Relaxed structures: P4/nmm LaOF(100) on R-3m RbLaO2(10-14)

4 cells of LaOF(100) on 3 of RbLaO2(10-14), with [010] along [20-2-1]; the film is strained by −3.7% and −4.1% in the plane and +3.8% along its normal. The learned potential PET-MAD placed the film on the substrate, for up to three pairs of terminations. DFT then relaxed up to 6 Å on each side of the interface, with the rest of the substrate held and the rest of the film rigid, and the same atoms of each slab alone.

The interface (36 F, 57 La, 78 O and 21 Rb atoms), relaxed in r2SCAN+rVV10:
192
Lattice="0 7.7844 0 -11.1671 0 0 0 0 50.4" pbc="T T F"
Rb -11.164 4.903 7.331
Rb -7.441 4.903 7.331
Rb -3.719 4.903 7.331
O -9.307 7.276 7.533
O -5.585 7.276 7.533
O -1.862 7.276 7.533
La -7.446 0.943 7.649
La -3.724 0.943 7.649
La -0.002 0.943 7.649
O -9.306 2.611 7.831
O -5.584 2.611 7.831
O -1.861 2.611 7.831
O -11.164 1.218 9.973
O -7.442 1.218 9.973
O -3.72 1.218 9.973
La -9.309 2.841 10.199
La -5.586 2.841 10.199
La -1.864 2.841 10.199
Rb -9.303 6.656 10.267
Rb -5.58 6.656 10.267
Rb -1.858 6.656 10.267
O -7.444 4.396 10.478
O -3.722 4.396 10.478
O 0 4.396 10.478
O -9.306 2.97 12.69
O -5.583 2.97 12.69
O -1.861 2.97 12.69
Rb -7.445 0.664 12.928
Rb -3.722 0.664 12.928
Rb 0 0.664 12.928
La -7.445 4.557 12.928
La -3.722 4.557 12.928
La 0 4.557 12.928
O -9.306 6.144 13.166
O -5.583 6.144 13.166
O -1.861 6.144 13.166
O -7.445 4.75 15.378
O -3.722 4.75 15.378
O 0 4.75 15.378
Rb -9.306 2.445 15.616
Rb -5.583 2.445 15.616
Rb -1.861 2.445 15.616
La -9.306 6.337 15.616
La -5.583 6.337 15.616
La -1.861 6.337 15.616
O -7.445 0.139 15.854
O -3.722 0.139 15.854
O 0 0.139 15.854
O -9.306 6.53 18.066
O -5.583 6.53 18.066
O -1.861 6.53 18.066
La -7.445 0.332 18.304
La -3.722 0.332 18.304
La 0 0.332 18.304
Rb -7.445 4.224 18.304
Rb -3.722 4.224 18.304
Rb 0 4.224 18.304
O -9.306 1.919 18.542
O -5.583 1.919 18.542
O -1.861 1.919 18.542
O -11.151 0.52 20.732
O -3.731 0.515 20.737
O -7.446 0.506 20.775
Rb -1.841 5.973 20.792
La -1.853 2.103 20.912
La -9.29 2.066 21.092
La -5.614 2.055 21.064
O -3.791 3.675 21.145
Rb -9.248 5.974 21.116
Rb -5.649 5.977 21.051
O -11.091 3.655 21.165
O -7.441 3.605 21.518
O -1.897 2.322 23.258
O -1.904 5.429 23.415
La -3.647 3.944 23.475
Rb -0.245 7.733 23.515
Rb -3.585 7.753 23.531
O -5.473 2.242 23.647
La -0.114 3.936 23.575
O -9.419 2.249 23.744
O -5.52 5.456 23.918
Rb -7.432 7.721 23.93
La -7.394 3.845 24.021
O -9.371 5.427 24.038
F -3.203 3.82 26.09
O -0.253 3.819 26.075
O -6.067 3.788 26.228
F -3.177 7.719 26.235
O -0.247 7.718 26.229
La -10.18 1.857 26.303
La -4.798 1.871 26.284
La -10.132 5.796 26.333
La -4.82 5.783 26.273
O -5.97 7.739 26.266
F -8.645 3.785 26.367
F -8.643 7.744 26.356
La -1.56 3.827 28.193
La -1.563 7.712 28.208
F -3.165 1.897 28.276
O -0.29 1.9 28.293
F -3.17 5.749 28.287
O -0.298 5.746 28.317
F -8.743 1.869 28.388
O -5.863 1.884 28.362
La -7.157 3.813 28.387
F -8.73 5.771 28.401
O -5.887 5.758 28.355
La -7.142 7.721 28.372
La -10.336 1.876 30.436
F -3.121 3.821 30.401
O -0.444 3.818 30.412
La -10.337 5.765 30.441
F -3.123 7.712 30.408
O -0.437 7.716 30.411
La -4.686 1.875 30.459
F -8.725 3.819 30.456
O -5.976 3.82 30.463
La -4.692 5.765 30.452
F -8.722 7.714 30.452
O -5.974 7.714 30.455
F -8.757 1.876 32.545
O -5.891 1.877 32.544
F -3.174 1.876 32.545
O -0.308 1.877 32.544
La -7.16 3.816 32.544
La -1.577 3.816 32.544
F -8.757 5.768 32.545
O -5.891 5.769 32.544
F -3.174 5.768 32.545
O -0.308 5.769 32.544
La -7.16 7.708 32.544
La -1.577 7.708 32.544
La -10.313 1.888 34.652
La -4.73 1.888 34.652
F -8.719 3.828 34.651
O -6.001 3.828 34.651
F -3.136 3.828 34.651
O -0.418 3.828 34.651
La -10.313 5.78 34.652
La -4.73 5.78 34.652
F -8.719 7.72 34.651
O -6.001 7.72 34.651
F -3.136 7.72 34.651
O -0.418 7.72 34.651
F -8.757 1.876 36.759
O -5.891 1.877 36.759
F -3.174 1.876 36.759
O -0.308 1.877 36.759
La -7.16 3.816 36.758
La -1.577 3.816 36.758
F -8.757 5.768 36.759
O -5.891 5.769 36.759
F -3.174 5.768 36.759
O -0.308 5.769 36.759
La -7.16 7.708 36.758
La -1.577 7.708 36.758
La -10.312 1.874 38.847
La -4.729 1.874 38.847
La -10.312 5.766 38.847
La -4.729 5.766 38.847
F -8.716 3.82 38.868
O -6.007 3.821 38.871
F -3.132 3.82 38.868
O -0.423 3.821 38.871
F -8.716 7.712 38.868
O -6.007 7.713 38.871
F -3.132 7.712 38.868
O -0.423 7.713 38.871
F -8.743 1.873 40.956
O -5.852 1.873 40.988
F -3.16 1.873 40.956
O -0.268 1.873 40.988
La -7.147 3.82 41.033
La -1.564 3.82 41.033
F -8.743 5.766 40.956
O -5.852 5.765 40.988
F -3.16 5.766 40.956
O -0.268 5.765 40.988
La -7.147 7.712 41.033
La -1.564 7.712 41.033
La -10.286 1.876 42.983
La -4.702 1.876 42.983
F -8.713 3.821 42.975
F -3.13 3.821 42.975
La -10.286 5.768 42.983
La -4.702 5.768 42.983
F -8.713 7.713 42.975
F -3.13 7.713 42.975
O -5.892 3.819 43.073
O -0.308 3.819 43.073
O -5.892 7.711 43.073
O -0.308 7.711 43.073

The strained slab of P4/nmm LaOF(100) alone (36 F, 36 La and 36 O atoms), relaxed in r2SCAN+rVV10:
108
Lattice="0 7.7844 0 -11.1671 0 0 0 0 30.24" pbc="T T F"
O -5.88 3.817 6.71
O -0.296 3.817 6.71
O -5.88 7.709 6.71
O -0.296 7.709 6.71
La -10.278 1.871 6.818
La -4.694 1.871 6.814
F -8.712 3.816 6.768
F -3.128 3.818 6.768
La -10.278 5.763 6.814
La -4.694 5.763 6.817
F -8.712 7.71 6.768
F -3.128 7.708 6.768
La -7.149 3.817 8.736
La -1.565 3.817 8.736
La -7.149 7.709 8.736
La -1.565 7.709 8.736
F -8.738 1.871 8.819
O -5.85 1.871 8.791
F -3.154 1.871 8.817
O -0.267 1.871 8.793
F -8.738 5.763 8.817
O -5.851 5.763 8.793
F -3.154 5.763 8.819
O -0.267 5.763 8.791
La -10.302 1.871 10.927
La -4.718 1.871 10.926
F -8.716 3.817 10.901
O -6.003 3.817 10.9
F -3.132 3.817 10.901
O -0.42 3.817 10.9
La -10.302 5.763 10.926
La -4.718 5.763 10.927
F -8.716 7.709 10.901
O -6.003 7.709 10.9
F -3.132 7.709 10.901
O -0.42 7.709 10.9
F -8.759 1.873 13.013
O -5.893 1.874 13.013
F -3.175 1.873 13.013
O -0.31 1.874 13.013
La -7.162 3.813 13.012
La -1.579 3.813 13.012
F -8.759 5.765 13.013
O -5.893 5.766 13.013
F -3.175 5.765 13.013
O -0.31 5.766 13.013
La -7.162 7.705 13.012
La -1.579 7.705 13.012
La -10.315 1.885 15.12
La -4.732 1.885 15.12
F -8.721 3.824 15.12
O -6.003 3.825 15.12
F -3.138 3.824 15.12
O -0.42 3.825 15.12
La -10.315 5.777 15.12
La -4.732 5.777 15.12
F -8.721 7.716 15.12
O -6.003 7.717 15.12
F -3.138 7.716 15.12
O -0.42 7.717 15.12
F -8.759 1.873 17.227
O -5.893 1.874 17.227
F -3.175 1.873 17.227
O -0.31 1.874 17.227
La -7.162 3.813 17.226
La -1.579 3.813 17.226
F -8.759 5.765 17.227
O -5.893 5.766 17.227
F -3.175 5.765 17.227
O -0.31 5.766 17.227
La -7.162 7.705 17.226
La -1.579 7.705 17.226
La -10.314 1.871 19.315
La -4.731 1.871 19.315
F -8.718 3.817 19.337
O -6.009 3.818 19.339
F -3.134 3.817 19.337
O -0.425 3.818 19.339
La -10.314 5.763 19.315
La -4.731 5.763 19.315
F -8.718 7.709 19.337
O -6.009 7.71 19.339
F -3.134 7.709 19.337
O -0.425 7.71 19.339
F -8.745 1.87 21.424
F -3.162 1.87 21.424
F -8.745 5.762 21.424
F -3.162 5.762 21.424
O -5.854 1.869 21.456
O -0.27 1.869 21.456
La -7.149 3.816 21.501
La -1.566 3.816 21.501
O -5.854 5.762 21.456
O -0.27 5.762 21.456
La -7.149 7.708 21.501
La -1.566 7.708 21.501
F -8.715 3.817 23.444
F -3.132 3.817 23.444
F -8.715 7.71 23.444
F -3.132 7.71 23.444
La -10.288 1.873 23.451
La -4.704 1.873 23.451
O -5.894 3.816 23.541
O -0.31 3.816 23.541
La -10.288 5.765 23.451
La -4.704 5.765 23.451
O -5.894 7.708 23.541
O -0.31 7.708 23.541
